Relaxed point defects in InZn3Co12N3 (Amm2)

Each is one defect in a periodic cell, named by the atoms that it adds and removes. Nearby atoms may have rearranged, and its site needn't be the most stable one. Unless it was free, the lattice is the bulk crystal's, which may come from another functional.

One interstitial H atom (Co36HIn3N9Zn9, net moment 44.4 μB), relaxed in r2SCAN with the lattice free:
58
Lattice="-3.724 -5.2644 5.2387 7.466 -5.2644 5.2515 -14.9319 21.0577 -10.5031" pbc="T T T"
Co -14.893 19.719 -9.281
N -14.906 18.421 -7.88
Co -13.044 18.38 -7.849
Co -11.189 14.546 -6.528
Co -16.785 15.816 -5.351
Co -13.165 15.816 -5.362
Co -9.186 15.816 -5.389
Zn -13.04 13.168 -5.238
Zn -9.306 13.18 -5.24
Co -14.905 14.446 -4.048
Co -11.175 14.436 -4.024
Co -7.451 9.244 -3.937
Co -11.175 11.855 -3.941
Co -7.451 11.859 -3.937
Zn -13.045 10.551 -2.686
Zn -9.312 10.551 -2.673
Zn -5.586 10.551 -2.675
N -7.44 7.946 -2.629
Co -9.307 7.972 -2.617
Co -5.579 7.987 -2.597
Co -13.038 13.125 -2.605
N -11.172 13.144 -2.638
Co -9.307 13.131 -2.617
N -14.905 13.155 -2.647
Co -3.711 3.917 -1.287
Co -7.446 6.657 -1.287
Co -3.711 6.657 -1.287
Co -11.174 9.318 -1.296
Co -7.446 9.287 -1.278
Co -11.174 11.784 -1.296
Zn -5.574 2.67 0.014
Zn -1.84 2.659 0.012
N -11.172 5.287 -0.015
Co -9.307 5.287 -0.001
N -7.443 5.287 -0.013
Co -5.576 5.287 -0.001
N -3.708 5.287 -0.006
Co -1.844 5.287 0
Zn -9.305 7.91 0.002
Co -3.709 1.402 1.227
Co 0.039 1.383 1.222
Co -7.436 3.99 1.315
Co -3.709 3.984 1.31
Co -7.436 6.584 1.315
In -5.572 0.023 2.56
In -1.84 0.023 2.55
In 1.895 0.023 2.578
N -7.439 2.683 2.605
Co -5.572 2.713 2.646
N -3.706 2.694 2.613
Co 0.02 -3.977 3.973
Co 3.743 -3.972 3.975
Co -3.701 -1.349 3.955
Co 0.02 -1.348 3.964
Co -3.701 1.394 3.955
H 3.77 -5.242 5.244
Zn -1.839 -2.601 5.254
Co 0.027 -3.872 6.455
